Relaxed point defects in ThBa2S4 (I-42d)

Each is one defect in a periodic cell, named by the atoms that it adds and removes. Nearby atoms may have rearranged, and its site needn't be the most stable one. Unless it was free, the lattice is the bulk crystal's, which may come from another functional.

S in place of one Ba atom (Ba15S33Th8, charge +3, atomic moments summing to 0.7 μB), loosely relaxed in r2SCAN:
56
Lattice="-8.9379 -8.9379 0 8.9379 -8.9379 0 0 -8.9379 9.3759" pbc="T T T"
Th -0.104 -17.747 0.09
S -2.662 -8.334 0.183
S 2.849 -9.535 0.394
S 6.051 -8.275 0.368
S -5.956 -8.875 0.533
Ba 3.395 -6.592 1.136
Ba 5.5 -11.184 1.199
Ba -3.404 -11.099 1.273
S -5.089 -7.21 1.426
S -6.175 -12.618 1.914
S 2.837 -12.832 1.965
S -2.688 -5.06 1.988
S -2.871 -13.989 2.061
Th 0.05 -13.431 2.256
Th 0.016 -4.382 2.446
S 0.387 -16.224 2.616
S -0.623 -10.674 2.748
S 0.721 -7.167 2.743
S -0.708 -19.553 2.783
Ba 2.112 -18.859 3.55
S 3.653 -16.095 3.471
Ba -2.2 -7.894 3.479
Ba -2.354 -16.854 3.568
Ba 2.157 -9.955 3.583
Th 4.422 -13.407 4.334
S 4.993 -10.613 4.471
S -3.926 -10.418 4.456
Th -4.39 -13.125 4.606
S 1.677 -12.839 4.939
S -5.102 -16.115 4.964
S 7.177 -14.015 4.991
S -7.228 -12.84 4.989
S -1.777 -13.998 5.061
Ba 0.919 -15.689 5.736
Ba -1.004 -20.187 5.912
Ba -0.943 -11.195 5.922
Ba 0.837 -6.732 5.913
S 3.954 -15.335 6.628
S -1.666 -17.327 6.715
S 1.722 -18.512 6.755
S -5.023 -15.134 6.778
S -1.702 -8.392 6.786
S 1.767 -9.547 7.051
Th -4.357 -18.052 7.174
Th 4.51 -18.047 7.27
S -3.863 -11.849 7.371
S -3.889 -20.645 7.607
Ba 2.185 -12.565 8.075
Ba 6.571 -14.41 8.158
Ba 2.237 -21.492 8.25
Ba -2.211 -14.432 8.263
S 0.695 -15.216 8.892
S 0.494 -24.009 9.017
S -0.58 -20.679 9.077
S -0.542 -11.667 9.125
Th 0.132 -17.945 9.251

S in place of one Ba atom (Ba15S33Th8, charge -3, atomic moments summing to 0.7 μB), loosely relaxed in r2SCAN:
56
Lattice="-8.9379 -8.9379 0 8.9379 -8.9379 0 0 -8.9379 9.3759" pbc="T T T"
Th 0.047 -17.808 0.04
S -6.174 -9.496 0.365
S 2.805 -9.53 0.355
S -2.668 -8.361 0.364
S 6.183 -8.274 0.364
Ba 5.567 -11.134 1.029
Ba -3.41 -11.2 1.216
Ba 3.422 -6.687 1.26
S 2.779 -12.758 1.725
S -2.547 -4.954 1.802
S -6.159 -12.746 1.923
S -2.701 -14.035 1.959
Th 0.101 -13.483 2.147
Th 0.066 -4.449 2.36
S 3.912 -15.979 2.48
S -0.508 -19.527 2.623
S -0.525 -10.668 2.616
S 0.454 -16.178 2.692
S 0.576 -7.267 2.691
Ba 2.33 -18.673 3.466
Ba 2.302 -9.976 3.547
Ba -2.323 -7.973 3.486
Ba -2.325 -16.927 3.566
Th 4.372 -13.674 3.875
S 5.103 -10.945 4.069
S -5.131 -16.128 4.269
S -3.839 -10.735 4.254
Th -4.501 -13.424 4.704
S 1.713 -12.911 4.819
S 7.18 -14.036 4.889
S 3.876 -16.3 4.972
S -7.309 -12.785 4.956
S -1.797 -14.026 5.09
Ba -1.13 -20.112 5.783
Ba -1.002 -11.167 5.778
Ba 0.936 -6.706 5.809
Ba 0.92 -15.628 5.904
S -1.776 -17.276 6.705
S 1.73 -9.488 6.689
S -1.739 -8.355 6.697
S 1.598 -18.483 6.756
Th 4.422 -17.812 7.246
S -5.118 -15.005 7.25
S -3.881 -11.68 7.317
S -3.845 -20.378 7.499
Th -4.539 -17.738 7.546
S 3.752 -15.14 7.683
Ba 2.223 -21.39 8.113
Ba 6.61 -14.352 8.072
Ba 2.275 -12.384 8.084
Ba -2.295 -14.395 8.197
S -0.55 -11.613 8.907
S 0.5 -24.004 8.975
S -0.608 -20.661 8.962
S 0.549 -15.09 9.042
Th 0.017 -17.9 9.329

S in place of one Th atom (Ba16S33Th7, charge +2), loosely relaxed in r2SCAN:
56
Lattice="-8.9379 -8.9379 0 8.9379 -8.9379 0 0 -8.9379 9.3759" pbc="T T T"
S -6.264 -9.216 0.037
S 2.793 -9.472 0.168
S -2.752 -8.364 0.436
S -0.443 -2.728 0.519
Ba 5.389 -11.216 1.1
Ba 3.46 -6.641 1.094
Ba -3.419 -11.245 1.203
Ba -5.4 -6.627 1.27
S -2.719 -14.119 2.002
S -6.155 -12.769 2.017
S 2.759 -12.773 1.982
S -2.797 -5.076 2.113
S 8.184 -10.847 2.402
Th 0.047 -4.732 2.523
Th 0.039 -13.398 2.61
S 0.633 -7.394 2.722
S -0.654 -10.653 2.775
S 0.716 -15.968 2.999
Ba 2.127 -18.821 3.306
Ba 2.302 -9.979 3.34
Ba -2.114 -16.845 3.451
Ba -2.271 -7.989 3.525
S -5.002 -16.192 4.254
S -3.982 -10.608 4.337
S 5.178 -10.646 4.284
S 3.844 -16.207 4.389
Th -4.506 -13.426 4.73
Th 4.462 -13.434 4.764
S -7.313 -12.916 5.018
S 1.684 -12.804 5.036
S 7.242 -14.141 5.107
S -1.724 -13.938 5.113
Ba -1.046 -20.181 5.89
Ba -1.005 -11.094 5.914
Ba 0.963 -15.583 6.011
Ba 0.996 -6.861 6.027
S 1.908 -9.71 6.316
S 1.543 -18.563 6.548
Th -4.474 -17.878 6.748
S -1.685 -17.27 6.704
Th 4.177 -17.911 6.835
S 6.977 -17.19 6.977
S -5.107 -15.119 7.307
S 3.84 -15.006 7.336
S -3.848 -11.729 7.327
S -3.906 -20.627 7.374
Ba 2.236 -21.372 8.183
Ba 2.188 -12.29 8.224
Ba -2.241 -23.284 8.261
Ba -2.331 -14.457 8.275
S 6.168 -17.466 8.87
S -0.586 -20.645 9.032
S 0.525 -15.013 9.147
S 0.679 -24.142 9.185
S -8.181 -17.303 9.212
Th -0.068 -17.879 9.361

S in place of one Th atom (Ba16S33Th7, charge +4), loosely relaxed in r2SCAN:
56
Lattice="-8.9379 -8.9379 0 8.9379 -8.9379 0 0 -8.9379 9.3759" pbc="T T T"
S -2.806 -8.383 0.238
S 2.823 -9.446 0.252
S -0.448 -2.8 0.473
Ba -3.422 -11.226 1.13
Ba 5.348 -11.29 1.173
Ba -5.508 -6.718 1.199
Ba 3.452 -6.616 1.21
S 2.678 -12.823 1.98
S -2.724 -14.028 2.07
S -6.142 -12.726 2.068
S -2.832 -5.122 2.101
S 8.232 -10.804 2.308
Th 0.025 -4.705 2.537
Th -0.004 -13.249 2.788
S -0.629 -10.555 2.776
S 0.692 -7.339 2.804
S 0.759 -15.87 2.87
Ba -2.096 -16.83 3.337
Ba 2.143 -18.832 3.395
Ba 2.33 -9.933 3.437
Ba -2.281 -7.958 3.354
S -3.937 -10.57 4.32
S 5.203 -10.605 4.29
S -4.956 -16.19 4.37
S 3.864 -16.2 4.405
Th -4.457 -13.355 4.674
Th 4.532 -13.403 4.762
S -7.255 -12.819 5.046
S 7.295 -14.072 5.062
S -1.684 -13.882 5.149
S 1.719 -12.622 5.128
Ba -0.977 -20.151 5.843
Ba -7.829 -15.672 5.922
Ba 1.029 -15.51 5.968
Ba -1.013 -11.048 5.981
S -1.818 -8.048 6.534
S 1.61 -18.483 6.608
S -1.539 -17.211 6.631
Th 4.254 -17.853 6.848
Th -4.202 -17.806 6.862
S 1.9 -9.611 7.09
S -3.83 -20.672 7.27
S -5.13 -15.06 7.405
S 3.889 -15.037 7.368
S -3.77 -11.621 7.358
Ba 2.302 -21.264 8.194
Ba -2.243 -23.207 8.269
Ba -2.295 -14.386 8.301
Ba 2.284 -12.448 8.304
S 7.816 -17.565 8.473
S -6.096 -18.338 8.924
S -0.55 -20.623 9.009
S 0.087 -25.132 9.205
S 0.551 -15.046 9.166
Th 0 -17.871 9.278
S 5.923 -17.4 9.368

S in place of one Th atom (Ba16S33Th7, charge -2), loosely relaxed in r2SCAN:
56
Lattice="-8.9379 -8.9379 0 8.9379 -8.9379 0 0 -8.9379 9.3759" pbc="T T T"
S -0.525 -17.146 0.132
S -5.826 -9.58 0.146
S 2.939 -9.494 0.247
S -2.619 -8.351 0.327
S 6.313 -8.236 0.277
Ba -3.381 -11.195 1.138
Ba 5.615 -11.173 1.088
Ba -5.559 -6.78 1.198
Ba 3.493 -6.66 1.169
S -6.192 -12.802 1.994
S 2.756 -12.814 1.963
S -2.914 -5.117 2.016
S -2.76 -14.01 2.056
Th -0.066 -4.494 2.273
Th 0.006 -13.373 2.579
S 0.66 -7.26 2.718
S -0.596 -10.628 2.809
S -0.68 -19.797 2.902
S 0.717 -15.939 3.025
Ba -6.81 -9.919 3.255
Ba 2.325 -9.929 3.409
Ba -2.248 -7.937 3.409
Ba -2.112 -16.913 3.479
S -3.973 -10.61 4.249
S 3.84 -16.209 4.341
S -4.98 -16.116 4.306
S 5.118 -10.7 4.258
Th -4.466 -13.37 4.628
Th 4.472 -13.399 4.608
S 7.227 -14.051 4.988
S 1.716 -12.775 5.038
S -1.685 -13.902 5.098
S -7.182 -12.891 5.111
Ba -0.986 -20.186 5.903
Ba 0.964 -6.806 5.938
Ba 1.008 -15.585 5.988
Ba -0.943 -11.066 6.105
S 1.898 -9.614 6.422
S -1.97 -8.249 6.415
S 1.647 -18.516 6.621
S -1.679 -17.304 6.66
Th 4.393 -17.863 6.758
Th -4.49 -17.929 7.09
S -3.827 -20.72 7.311
S -3.847 -11.689 7.3
S 3.817 -15.107 7.367
S -5.174 -15.165 7.482
Ba 6.624 -14.389 8.103
Ba 2.31 -21.322 8.203
Ba -2.266 -14.491 8.203
Ba 2.211 -12.294 8.231
S -0.525 -20.693 9.074
S 0.628 -15.207 9.068
S -0.64 -12.069 9.203
S 0.296 -24.15 9.304
Th 0.061 -17.897 9.336

S in place of one Th atom (Ba16S33Th7, charge -4), loosely relaxed in r2SCAN:
56
Lattice="-8.9379 -8.9379 0 8.9379 -8.9379 0 0 -8.9379 9.3759" pbc="T T T"
S 5.763 -8.351 0.146
S -5.719 -9.692 0.162
S 2.659 -9.585 0.337
S -2.67 -8.354 0.302
Ba -3.334 -11.256 1.137
Ba 5.589 -11.172 1.148
Ba -5.72 -6.792 1.092
Ba 3.376 -6.709 1.141
S -6.206 -12.824 2.014
S -2.891 -5.148 2.02
S -2.762 -14.065 2.056
S 2.861 -12.797 2.112
Th -0.095 -4.505 2.303
Th 0.025 -13.365 2.643
S 0.578 -7.246 2.732
S -0.666 -19.782 2.924
S -0.638 -10.676 2.903
S 0.623 -15.982 2.951
Ba -2.197 -16.957 3.319
Ba -6.765 -9.94 3.312
Ba 2.281 -9.937 3.444
Ba -2.322 -7.977 3.404
S -5.024 -16.155 4.248
S -3.957 -10.726 4.241
S 3.798 -16.189 4.3
S 5.099 -10.675 4.338
Th -4.481 -13.43 4.607
Th 4.464 -13.442 4.657
S 7.222 -14.085 5.021
S -1.71 -13.941 5.118
S -7.188 -12.874 5.126
S 1.678 -12.799 5.085
Ba -1.005 -20.224 5.915
Ba 1.005 -15.626 5.927
Ba 0.987 -6.814 5.974
Ba -0.966 -11.104 6.139
S 1.913 -9.661 6.446
S -1.959 -8.308 6.376
S 1.68 -18.501 6.615
S -1.682 -17.308 6.603
Th -4.459 -18.006 7.102
Th 4.452 -17.822 7.059
S -3.796 -20.807 7.333
S 3.808 -15.036 7.331
S -5.12 -15.165 7.389
S -3.825 -11.672 7.388
Ba 2.312 -21.254 8.214
Ba 6.734 -14.668 8.236
Ba -2.286 -14.488 8.225
Ba 2.217 -12.318 8.254
S 0.522 -25.465 8.966
S -0.582 -20.561 9.035
S 0.619 -15.183 9.003
Th 0.004 -17.876 9.227
S -0.64 -12.077 9.243
S 0.522 -23.444 9.354

S in place of one Th atom (Ba16S33Th7, charge -6), loosely relaxed in r2SCAN:
56
Lattice="-8.9379 -8.9379 0 8.9379 -8.9379 0 0 -8.9379 9.3759" pbc="T T T"
S 5.745 -8.306 0.157
S 2.723 -9.551 0.274
S -7.835 -9.261 0.74
S -2.306 -8.243 0.709
Ba -5.87 -6.982 1.029
Ba 5.565 -11.211 1.065
Ba 3.366 -6.6 1.092
Ba -3.322 -11.135 1.206
S 2.852 -12.824 1.939
S -2.716 -14.001 1.996
S -6.17 -12.73 2.024
S -2.932 -5.141 2.124
Th 0.084 -13.361 2.349
Th -0.12 -4.541 2.31
S -0.656 -10.726 2.922
S 0.693 -7.171 2.914
S -0.775 -19.938 2.998
Ba -2.024 -16.989 2.985
S 0.65 -15.814 3.111
Ba 2.217 -9.952 3.302
Ba 2.04 -18.885 3.45
Ba -2.24 -7.918 3.612
S -4.865 -16.18 4.058
S 5.074 -10.664 4.126
S 3.794 -16.217 4.342
S -3.965 -10.674 4.306
Th -4.512 -13.431 4.735
Th 4.407 -13.445 4.688
S 1.697 -12.727 5.025
S 7.187 -14.095 5.107
S -7.273 -12.872 5.117
S -1.853 -13.97 5.23
Ba -1.086 -20.216 5.944
Ba 0.945 -15.46 6.023
Ba -1.018 -11.17 6.087
S 1.783 -9.517 6.236
Ba 0.843 -6.726 6.157
Th -4.474 -17.911 6.394
S 1.593 -18.435 6.639
S -1.907 -8.334 6.586
S -1.715 -17.298 6.659
Th 4.399 -17.811 7.048
S -5.148 -15.082 7.144
S 4.987 -11.935 7.084
S 3.765 -15.078 7.341
S -3.921 -11.694 7.371
Ba 2.198 -21.284 8.21
Ba -2.397 -14.618 8.332
Ba 6.623 -14.507 8.255
Ba 2.101 -11.621 8.492
S -4.88 -18.261 8.876
S -0.68 -20.525 9.038
S 0.608 -15.157 9.089
S 0.522 -23.624 9.223
Th 0.043 -17.843 9.216
S -0.779 -12.218 9.205

S in place of one Th atom (Ba16S33Th7, charge +3, atomic moments summing to 0.6 μB), loosely relaxed in r2SCAN:
56
Lattice="-8.9379 -8.9379 0 8.9379 -8.9379 0 0 -8.9379 9.3759" pbc="T T T"
S -6.212 -9.274 0.086
S 2.787 -9.474 0.19
S -2.769 -8.368 0.398
S -0.47 -2.738 0.472
Ba 5.364 -11.223 1.11
Ba 3.462 -6.641 1.103
Ba -3.412 -11.236 1.205
Ba 3.535 -15.555 1.3
S -2.726 -14.096 2.034
S -6.148 -12.762 2.027
S 2.685 -12.773 1.978
S -2.8 -5.068 2.125
S 8.202 -10.814 2.341
Th 0.037 -4.708 2.485
Th -0.004 -13.318 2.733
S 0.62 -7.384 2.679
S -0.668 -10.611 2.819
S 0.705 -15.932 2.914
Ba 2.125 -18.83 3.374
Ba -2.117 -16.847 3.416
Ba 2.294 -9.962 3.354
Ba -2.29 -7.977 3.518
S -4.997 -16.192 4.272
S -3.976 -10.596 4.348
S 5.166 -10.634 4.302
S 3.829 -16.196 4.413
Th -4.497 -13.399 4.699
Th 4.489 -13.427 4.804
S -7.304 -12.879 5.008
S 7.259 -14.144 5.117
S -1.72 -13.93 5.131
S 1.698 -12.748 5.088
Ba -1.04 -20.182 5.895
Ba 1.039 -6.836 5.85
Ba 0.969 -15.573 5.992
Ba -1.043 -11.09 5.983
S 1.84 -9.725 6.399
S 1.533 -18.54 6.582
S -1.688 -17.254 6.667
Th -4.416 -17.866 6.781
Th 4.179 -17.905 6.86
S 6.986 -17.18 7.011
S -5.135 -15.156 7.333
S 3.855 -14.999 7.35
S -3.874 -11.738 7.333
S -3.894 -20.628 7.371
Ba 2.221 -21.373 8.183
Ba -2.224 -23.288 8.283
Ba -2.348 -14.452 8.279
Ba 2.208 -12.34 8.259
S -8.076 -17.456 8.933
S 6.167 -17.465 8.899
S 0.722 -24.385 9.065
S -0.587 -20.647 9.057
S 0.517 -15.008 9.129
Th -0.057 -17.874 9.356

S in place of one Th atom (Ba16S33Th7, charge +1, atomic moments summing to 0.6 μB), loosely relaxed in r2SCAN:
56
Lattice="-8.9379 -8.9379 0 8.9379 -8.9379 0 0 -8.9379 9.3759" pbc="T T T"
S -6.277 -9.205 0.024
Th -0.047 -8.942 0.047
S -0.571 -2.988 0.131
S 2.824 -9.474 0.183
S -2.731 -8.356 0.471
Ba 5.487 -11.204 1.133
Ba 3.468 -6.645 1.106
Ba -3.42 -11.232 1.219
Ba 3.523 -15.563 1.274
S -2.718 -14.105 2.018
S -6.166 -12.755 1.951
S 2.774 -12.756 1.978
S -2.842 -5.096 2.149
Th 0.014 -4.599 2.412
Th 0.049 -13.372 2.586
S 8.194 -10.846 2.686
S 0.627 -7.34 2.713
S -0.654 -10.633 2.821
S 0.716 -15.945 2.978
Ba 2.104 -18.84 3.294
Ba 2.304 -9.96 3.332
Ba -2.096 -16.88 3.442
Ba -2.258 -7.972 3.554
S -4.981 -16.194 4.249
S 5.129 -10.654 4.319
S -3.977 -10.608 4.336
S 3.826 -16.221 4.385
Th -4.492 -13.421 4.753
Th 4.464 -13.439 4.765
S -7.278 -12.918 5.008
S 1.681 -12.797 5.025
S 7.228 -14.137 5.136
S -1.715 -13.935 5.119
Ba -1.042 -20.187 5.897
Ba 0.959 -15.581 5.996
Ba -0.994 -11.115 6.034
Ba 1.01 -6.838 5.992
S 1.894 -9.692 6.297
S 1.544 -18.554 6.568
Th -4.491 -17.89 6.734
S -1.71 -17.27 6.687
Th 4.187 -17.916 6.838
S 6.977 -17.175 6.974
S -5.081 -15.111 7.297
S 3.826 -14.999 7.328
S -3.876 -11.736 7.32
S -3.889 -20.609 7.409
Ba 2.238 -21.367 8.192
Ba 2.174 -12.302 8.196
Ba -2.259 -23.28 8.27
Ba -2.288 -14.462 8.29
S 6.142 -17.455 8.869
S -0.573 -20.679 9.097
S 0.572 -15.118 9.11
S 0.678 -24.112 9.155
S -8.183 -17.277 9.174

S in place of one Th atom (Ba16S33Th7, charge -1, atomic moments summing to 0.6 μB), loosely relaxed in r2SCAN:
56
Lattice="-8.9379 -8.9379 0 8.9379 -8.9379 0 0 -8.9379 9.3759" pbc="T T T"
S -0.55 -3.033 0.091
S -0.596 -17.159 0.209
S -5.816 -9.59 0.163
S 2.88 -9.491 0.214
S 6.238 -8.25 0.249
S -2.631 -8.329 0.31
Ba -3.353 -11.19 1.124
Ba 5.502 -11.198 1.094
Ba -5.568 -6.786 1.212
Ba 3.495 -6.681 1.166
S -6.144 -12.828 2.024
S 2.739 -12.821 1.951
S -2.9 -5.125 2.036
S -2.751 -14.012 2.069
Th -0.002 -4.627 2.404
Th 0.02 -13.4 2.652
S 8.234 -10.867 2.653
S 0.672 -7.321 2.737
S -0.601 -10.669 2.804
S 0.727 -15.969 3.062
Ba -6.782 -9.931 3.255
Ba -2.125 -16.898 3.437
Ba 2.324 -9.944 3.407
Ba -2.262 -7.967 3.401
S 5.152 -10.71 4.215
S -4.976 -16.127 4.32
S -3.958 -10.627 4.262
S 3.849 -16.209 4.353
Th -4.467 -13.392 4.58
Th 4.484 -13.414 4.594
S 7.269 -14.042 4.971
S -7.245 -12.896 5.045
S 1.728 -12.772 5.046
S -1.684 -13.886 5.12
Ba -1 -20.133 5.816
Ba 1.01 -15.568 6.01
Ba 0.974 -6.823 5.987
Ba -0.934 -11.04 6.078
S 1.919 -9.627 6.432
S -1.946 -8.229 6.418
S 1.653 -18.512 6.573
S -1.664 -17.267 6.662
Th 4.411 -17.849 6.769
Th -4.473 -17.918 7.121
S -3.818 -20.717 7.269
S -3.817 -11.679 7.33
S 3.814 -15.101 7.385
S -5.179 -15.163 7.503
Ba 6.631 -14.367 8.097
Ba 2.289 -21.317 8.163
Ba -2.297 -14.439 8.234
Ba 2.257 -12.289 8.239
S -0.553 -20.62 8.958
S 0.578 -15.093 9.107
Th 0.03 -17.891 9.247
S 0.278 -24.199 9.312

S in place of one Th atom (Ba16S33Th7, charge -3, atomic moments summing to 0.6 μB), loosely relaxed in r2SCAN:
56
Lattice="-8.9379 -8.9379 0 8.9379 -8.9379 0 0 -8.9379 9.3759" pbc="T T T"
S -5.786 -9.573 0.119
S 5.813 -8.383 0.136
S 2.842 -9.494 0.249
S -2.615 -8.338 0.33
S 7.836 -8.309 0.34
Ba 5.613 -11.231 1.143
Ba -5.551 -6.749 1.144
Ba -3.372 -11.197 1.158
Ba 3.414 -6.628 1.184
S -2.724 -14.054 1.981
S -6.203 -12.767 1.986
S 2.875 -12.766 2.012
S -2.862 -5.151 2.045
Th -0.05 -4.489 2.292
Th 0.082 -13.398 2.395
S -0.594 -10.692 2.844
S 0.653 -7.218 2.762
S -0.668 -19.8 2.931
S 0.738 -15.972 2.96
Ba -6.783 -9.919 3.259
Ba -2.116 -16.907 3.389
Ba 2.312 -9.924 3.407
Ba -2.227 -7.965 3.42
S 3.862 -16.219 4.324
S -4.98 -16.134 4.277
S 5.118 -10.665 4.327
S -3.962 -10.648 4.278
Th -4.462 -13.41 4.749
Th 4.495 -13.422 4.695
S 7.246 -14.074 5.033
S 1.744 -12.774 5.036
S -1.707 -13.948 5.096
S -7.18 -12.884 5.125
Ba -0.986 -20.203 5.911
Ba 1.019 -15.565 5.923
Ba 0.982 -6.783 6.021
Ba -0.938 -11.114 6.068
S 1.903 -9.61 6.423
S -1.932 -8.289 6.437
S 1.653 -18.493 6.585
S -1.649 -17.299 6.644
Th 4.415 -17.862 6.79
Th -4.457 -17.963 7.048
S -3.8 -20.764 7.336
S 3.855 -15.066 7.328
S -3.839 -11.712 7.329
S -5.083 -15.147 7.386
Ba -2.192 -23.431 8.201
Ba 2.286 -21.298 8.235
Ba -2.237 -14.491 8.22
Ba 2.213 -12.277 8.232
S 0.656 -15.177 9.027
S -0.576 -20.567 9.054
Th 0.048 -17.864 9.224
S -0.64 -12.071 9.219
S 0.623 -23.732 9.25

S in place of one Th atom (Ba16S33Th7, charge -5, atomic moments summing to 0.6 μB), loosely relaxed in r2SCAN:
56
Lattice="-8.9379 -8.9379 0 8.9379 -8.9379 0 0 -8.9379 9.3759" pbc="T T T"
S 5.769 -8.293 0.177
S 2.687 -9.531 0.292
S -7.596 -9.343 0.506
S -2.46 -8.258 0.583
Ba 5.552 -11.171 1.097
Ba -5.757 -6.861 1.083
Ba 3.364 -6.623 1.142
Ba -3.336 -11.181 1.154
S -2.74 -14.024 1.998
S 2.839 -12.792 1.983
S -6.201 -12.728 1.995
S -2.925 -5.114 2.102
Th 0.057 -13.374 2.327
Th -0.106 -4.499 2.309
S -0.733 -19.813 2.936
S -0.652 -10.711 2.875
S 0.645 -7.173 2.852
S 0.63 -15.9 3.02
Ba -2.149 -16.924 3.183
Ba 2.208 -9.939 3.341
Ba 2.104 -18.864 3.421
Ba -2.244 -7.922 3.55
S -4.977 -16.165 4.193
S 5.054 -10.628 4.207
S 3.818 -16.194 4.345
S -3.951 -10.68 4.275
Th -4.494 -13.407 4.749
Th 4.434 -13.424 4.693
S 1.706 -12.758 5.046
S 7.202 -14.059 5.076
S -7.235 -12.849 5.124
S -1.813 -13.982 5.187
Ba -1.048 -20.185 5.903
Ba 0.967 -15.523 5.957
Ba -1.016 -11.144 6.073
Ba 0.883 -6.741 6.111
S 1.8 -9.572 6.303
S -1.927 -8.299 6.544
S 1.617 -18.447 6.633
Th -4.491 -17.937 6.59
S -1.701 -17.284 6.648
Th 4.403 -17.794 7.078
S 5.055 -11.888 7.147
S -5.136 -15.1 7.26
S 3.774 -15.032 7.36
S -3.909 -11.68 7.367
Ba 2.215 -21.267 8.23
Ba -2.272 -23.447 8.254
Ba -2.356 -14.551 8.298
Ba 2.129 -12.032 8.31
S -0.666 -20.521 9.015
S -5.3 -18.42 9.08
S 0.61 -15.145 9.05
S 0.559 -23.629 9.231
Th 0.001 -17.835 9.205
S -0.765 -12.16 9.226

Ba in place of one S atom (Ba17S31Th8, charge +2), loosely relaxed in r2SCAN:
56
Lattice="-8.9379 -8.9379 0 8.9379 -8.9379 0 0 -8.9379 9.3759" pbc="T T T"
S -5.939 -9.49 0.218
S 2.766 -9.498 0.19
Th 0.242 -17.853 0.269
S -2.729 -8.24 0.328
S 6.48 -8.26 0.396
Ba 3.546 -6.727 1.131
Ba -5.429 -6.607 1.141
Ba -3.42 -11.095 1.221
Ba 5.49 -11.085 1.155
S -6.109 -12.782 1.899
S 2.747 -12.735 1.951
Th 0.099 -4.422 2.032
S -2.795 -13.942 2.177
S -2.716 -4.974 2.179
Th 0.052 -13.336 2.387
S 0.607 -7.195 2.569
S -0.567 -19.63 2.734
S 0.653 -16.123 2.653
S -0.613 -10.653 2.8
Ba -6.666 -9.93 3.414
Ba -2.26 -7.919 3.372
Ba -2.188 -16.922 3.531
Ba 2.224 -9.895 3.516
S -5.04 -16.195 4.326
S 3.771 -16.179 4.254
S 5.044 -10.694 4.357
S -3.808 -10.571 4.383
Th 4.499 -13.492 4.733
Th -4.429 -13.402 4.655
S 1.733 -12.797 5.003
S -7.125 -12.699 5
S -1.691 -14.104 5.082
S 7.122 -14.412 5.425
Ba -7.78 -15.504 5.723
Ba -1.082 -20.278 5.796
Ba 0.935 -15.603 5.792
Ba -0.962 -11.394 5.863
S 1.352 -18.519 6.618
S -1.742 -17.331 6.706
Th 3.927 -17.974 6.801
S 1.258 -9.398 6.785
Ba 6.932 -17.266 6.859
Th -4.438 -17.836 7.043
S 3.966 -15.18 7.328
S -5.036 -15.067 7.326
S -3.856 -20.584 7.397
S -3.83 -11.576 7.376
Ba 2.264 -12.368 8.125
Ba 2.213 -21.376 8.196
Ba -2.262 -14.357 8.236
Ba -2.298 -23.071 8.519
S 0.555 -24.071 8.891
S 0.641 -15.045 8.931
S -0.585 -20.575 9.106
S -0.571 -11.725 9.08
Th -0.004 -17.811 9.285

Ba in place of one S atom (Ba17S31Th8, charge +4), loosely relaxed in r2SCAN:
56
Lattice="-8.9379 -8.9379 0 8.9379 -8.9379 0 0 -8.9379 9.3759" pbc="T T T"
S -2.808 -8.334 0.16
S -6.036 -9.522 0.257
S 2.748 -9.529 0.304
Th -8.719 -9.022 0.259
Ba -5.51 -6.604 1.089
Ba 5.454 -11.122 1.207
Ba 3.482 -6.68 1.21
Ba -3.467 -11.115 1.279
S 2.704 -12.764 2.043
S -6.156 -12.745 1.955
S -2.758 -4.982 2.065
Th 0.07 -4.425 2.103
S -2.8 -13.966 2.188
S 0.631 -16.096 2.531
S 0.579 -7.201 2.639
S -0.549 -19.542 2.706
Th -0.015 -13.261 2.66
S -0.721 -10.637 3
Ba -2.345 -7.883 3.067
Ba 2.313 -18.83 3.514
Ba -2.174 -16.895 3.493
Ba 2.183 -9.899 3.558
S -4.958 -16.176 4.317
S 3.854 -16.123 4.253
S 5.056 -10.631 4.359
S -3.791 -10.421 4.626
Th 4.457 -13.427 4.672
Th -4.394 -13.36 4.786
S -1.629 -14.076 5.096
S 1.683 -12.774 5.068
S -7.074 -12.625 5.068
S 7.162 -14.196 5.229
Ba -7.572 -15.457 5.615
Ba -1.042 -20.214 5.813
Ba 1.033 -15.63 5.811
Ba -1.049 -11.363 6.082
Ba -1.548 -7.921 6.412
S -1.668 -17.294 6.621
S 1.472 -18.529 6.713
S 1.27 -9.423 6.739
Th -4.38 -17.86 6.991
Th 4.061 -18.078 7.173
S 3.965 -15.236 7.344
S -5.014 -15.1 7.316
S -3.845 -20.568 7.403
S -3.947 -11.802 7.461
Ba 2.29 -12.41 8.15
Ba 2.115 -21.479 8.281
Ba -2.233 -14.42 8.255
Ba -2.345 -23.053 8.527
S 0.395 -24.332 8.577
S 0.663 -15.091 8.976
S 6.301 -17.454 9.1
S -0.618 -20.558 9.194
Th -0.016 -17.837 9.171
S -0.547 -11.793 9.154

Ba in place of one S atom (Ba17S31Th8, charge -2), loosely relaxed in r2SCAN:
56
Lattice="-8.9379 -8.9379 0 8.9379 -8.9379 0 0 -8.9379 9.3759" pbc="T T T"
S 2.741 -9.541 0.199
S -6.001 -9.528 0.271
Th 0.157 -17.934 0.372
S -2.713 -8.257 0.376
S 6.405 -8.279 0.579
Ba 5.426 -11.136 1.102
Ba 3.565 -6.761 1.081
Ba -3.444 -11.112 1.188
Ba -5.453 -6.644 1.153
S -6.134 -12.819 1.843
S 2.63 -12.777 1.888
S -2.708 -5.01 2.099
Th 0.097 -4.459 2.094
S -2.781 -13.927 2.248
S 0.605 -7.239 2.528
S 0.642 -16.09 2.656
S -0.616 -19.655 2.76
Th -0.016 -13.271 2.772
S -0.628 -10.638 2.836
Ba 2.231 -18.897 3.42
Ba 2.259 -9.928 3.446
Ba -2.252 -7.979 3.437
Ba -2.155 -16.882 3.615
S 3.79 -16.2 4.247
S -3.903 -10.701 4.244
S -5.003 -16.187 4.269
S 5.075 -10.739 4.328
Th -4.422 -13.384 4.711
Th 4.545 -13.53 4.868
S -7.207 -12.815 4.92
S 1.776 -12.833 5.03
S -1.588 -13.966 5.187
S 7.186 -14.293 5.381
Ba 1.156 -6.742 5.638
Ba -1.045 -20.238 5.808
Ba 1.018 -15.652 5.869
Ba -1.104 -11.035 5.99
S 1.474 -18.574 6.552
Th 4.151 -18.053 6.649
S 1.767 -9.603 6.558
S -1.691 -17.313 6.725
Th -4.518 -17.907 6.999
Ba 6.863 -16.995 7.011
S 4.001 -15.099 7.329
S -3.973 -11.803 7.297
S -3.853 -20.643 7.386
S -5.073 -15.158 7.353
Ba 2.226 -12.371 8.123
Ba 2.114 -21.448 8.162
Ba -2.265 -14.376 8.217
Ba -2.219 -23.032 8.613
S 0.5 -24.34 8.652
S 0.641 -15.026 8.925
S -0.618 -20.508 9.044
S -0.6 -11.703 9.088
Th -0.002 -17.802 9.259
